Relaxed structures: Fm-3m Cu(100) on R-3m Sr3V2O8(01-15)

9 cells of Cu(100) on 1 of Sr3V2O8(01-15), with [01-3] along [2-1-10]; the film is strained by +4.6% and −2.4% in the plane and −1.6% along its normal. The learned potential PET-MAD placed the film on the substrate, for up to three pairs of terminations. DFT then relaxed up to 6 Å on each side of the interface, with the rest of the substrate held and the rest of the film rigid, and the same atoms of each slab alone.

The interface (Cu63O48Sr18V12), relaxed in r2SCAN+rVV10:
141
Lattice="5.5787 0 0 -2.7894 10.4826 0 0 0 43.2" pbc="T T F"
O -0.013 1.2 6.638
O 1.436 4.279 6.954
O 4.142 4.297 6.951
O 2.77 8.901 7.278
V -0.002 0.079 7.841
Sr 2.799 2.402 7.822
V 0.001 4.619 7.765
Sr 2.789 6.345 7.765
O 0.014 6.346 8.041
Sr 0.006 8.785 8.027
O 1.433 0.365 8.779
O 4.162 0.375 8.803
O -0.008 3.799 9.271
O 2.785 5.167 9.825
O -1.394 8.023 9.905
O 1.366 8.046 9.932
O 2.784 2.382 10.374
Sr 0.001 1.986 10.867
Sr -0.003 6.054 10.865
V 2.787 8.283 10.852
V 2.788 3.981 11.03
Sr -0.002 10.318 11.007
O 2.801 9.907 11.413
O 1.394 4.191 11.996
O 4.185 4.191 11.996
O 2.789 7.207 12.15
O 0 8.746 12.819
O 1.394 1.278 12.974
O 4.185 1.278 12.974
O 0 6.046 13.542
V 2.789 1.523 13.939
Sr 2.789 5.664 14.002
Sr 2.789 9.832 14.031
Sr 0 3.517 14.061
V 0 7.658 14.124
O 2.789 3.135 14.521
O -1.395 7.902 15.089
O 1.395 7.902 15.089
O 2.789 0.435 15.244
O 0 1.974 15.913
O 1.395 4.99 16.067
O 4.183 4.99 16.067
O 2.789 9.757 16.635
V 0 5.234 17.032
Sr 2.789 3.06 17.125
Sr 0 9.375 17.095
V 0 0.887 17.218
Sr 2.789 7.229 17.155
O 0 6.846 17.615
O 1.395 1.131 18.183
O 4.183 1.131 18.183
O 0 4.146 18.337
O 2.789 5.685 19.006
O -1.458 8.741 19.118
O 1.345 8.682 19.191
O 2.895 3.003 19.733
V 2.75 8.96 20.116
Sr 2.753 0.463 20.232
Sr -0.081 2.608 20.165
Sr -0.157 6.788 20.236
V 2.704 4.606 20.312
O 5.516 0.094 20.705
O 1.192 4.747 21.095
O 3.98 4.934 21.41
O 2.878 7.876 21.412
O 0.03 9.318 21.998
O 1.476 1.991 22.095
O 4.243 2.013 22.582
O 0.115 6.636 22.865
Sr -2.598 10.457 23.229
V 2.682 2.26 23.282
Sr -0.018 4.125 23.271
Sr 2.835 6.462 23.377
V 0.107 8.293 23.352
O 2.489 3.886 23.879
O 1.555 8.544 24.245
O -1.313 8.559 24.266
O 2.235 1.11 24.486
Cu 2.285 4.199 26.067
Cu 3.238 0.687 26.175
Cu 0.957 1.74 26.152
Cu 4.48 3.013 26.241
Cu 1.35 7.588 26.182
Cu -0.938 8.722 26.22
Cu 0.069 5.292 26.257
Cu 3.512 6.401 26.365
Cu 2.523 9.95 26.36
Cu 1.5 0.058 27.927
Cu 4.882 1.24 27.926
Cu 2.709 2.395 27.899
Cu 0.599 3.532 27.897
Cu 1.772 5.849 27.932
Cu 0.804 9.346 27.923
Cu 3.943 4.654 27.964
Cu -0.358 7.06 27.96
Cu 3.006 8.185 27.986
Cu 3.183 0.64 29.675
Cu 1.013 1.789 29.674
Cu 4.429 2.948 29.681
Cu 2.246 4.115 29.691
Cu 0.08 5.269 29.674
Cu 3.493 6.433 29.686
Cu 1.321 7.613 29.698
Cu -0.855 8.787 29.702
Cu 2.552 9.954 29.675
Cu 1.475 0.042 31.421
Cu 4.885 1.207 31.421
Cu 2.715 2.371 31.421
Cu 0.546 3.536 31.421
Cu 3.955 4.701 31.421
Cu 1.785 5.866 31.421
Cu -0.384 7.03 31.421
Cu 3.025 8.195 31.421
Cu 0.856 9.36 31.421
Cu 3.179 0.624 33.145
Cu 1.01 1.789 33.145
Cu 4.419 2.954 33.145
Cu 2.25 4.118 33.145
Cu 0.08 5.283 33.145
Cu 3.489 6.448 33.145
Cu 1.32 7.613 33.145
Cu -0.85 8.777 33.145
Cu 2.559 9.942 33.145
Cu 1.473 0.04 34.898
Cu 4.883 1.205 34.898
Cu 2.713 2.369 34.898
Cu 0.543 3.534 34.898
Cu 3.953 4.699 34.898
Cu 1.783 5.864 34.898
Cu -0.386 7.028 34.898
Cu 3.023 8.193 34.898
Cu 0.853 9.358 34.898
Cu 3.179 0.621 36.588
Cu 1.009 1.786 36.588
Cu 4.418 2.951 36.588
Cu 2.249 4.116 36.588
Cu 0.079 5.28 36.588
Cu 3.488 6.445 36.588
Cu 1.319 7.61 36.588
Cu -0.851 8.775 36.588
Cu 2.559 9.939 36.588

The strained slab of Fm-3m Cu(100) alone (Cu63), relaxed in r2SCAN+rVV10:
63
Lattice="5.5787 0 0 -2.7894 10.4826 0 0 0 24" pbc="T T F"
Cu 3.192 0.612 6.834
Cu 1.023 1.778 6.834
Cu 4.432 2.943 6.834
Cu 2.263 4.108 6.834
Cu 0.093 5.273 6.835
Cu 3.503 6.438 6.835
Cu 1.332 7.601 6.835
Cu -0.835 8.769 6.835
Cu 2.573 9.931 6.835
Cu 1.488 0.032 8.521
Cu 4.897 1.196 8.52
Cu 2.727 2.361 8.52
Cu 0.558 3.526 8.52
Cu 3.967 4.69 8.52
Cu 1.798 5.855 8.52
Cu -0.372 7.02 8.521
Cu 3.038 8.185 8.52
Cu 0.868 9.35 8.521
Cu 3.192 0.614 10.267
Cu 1.023 1.779 10.267
Cu 4.432 2.943 10.267
Cu 2.263 4.108 10.267
Cu 0.093 5.273 10.267
Cu 3.502 6.438 10.267
Cu 1.333 7.602 10.267
Cu -0.837 8.767 10.267
Cu 2.573 9.932 10.267
Cu 1.488 0.032 12.001
Cu 4.897 1.196 12.001
Cu 2.728 2.361 12.001
Cu 0.558 3.526 12.001
Cu 3.967 4.691 12.001
Cu 1.798 5.856 12.001
Cu -0.372 7.02 12.001
Cu 3.038 8.185 12.001
Cu 0.868 9.35 12.001
Cu 3.192 0.614 13.725
Cu 1.022 1.779 13.725
Cu 4.432 2.944 13.725
Cu 2.262 4.108 13.725
Cu 0.093 5.273 13.725
Cu 3.502 6.438 13.725
Cu 1.332 7.603 13.725
Cu -0.837 8.767 13.725
Cu 2.572 9.932 13.725
Cu 1.486 0.03 15.478
Cu 4.895 1.194 15.478
Cu 2.726 2.359 15.478
Cu 0.556 3.524 15.478
Cu 3.965 4.689 15.478
Cu 1.796 5.854 15.478
Cu -0.374 7.018 15.478
Cu 3.035 8.183 15.478
Cu 0.866 9.348 15.478
Cu 3.191 0.611 17.168
Cu 1.022 1.776 17.168
Cu 4.431 2.941 17.168
Cu 2.261 4.106 17.168
Cu 0.092 5.27 17.168
Cu 3.501 6.435 17.168
Cu 1.332 7.6 17.168
Cu -0.838 8.764 17.168
Cu 2.571 9.929 17.168
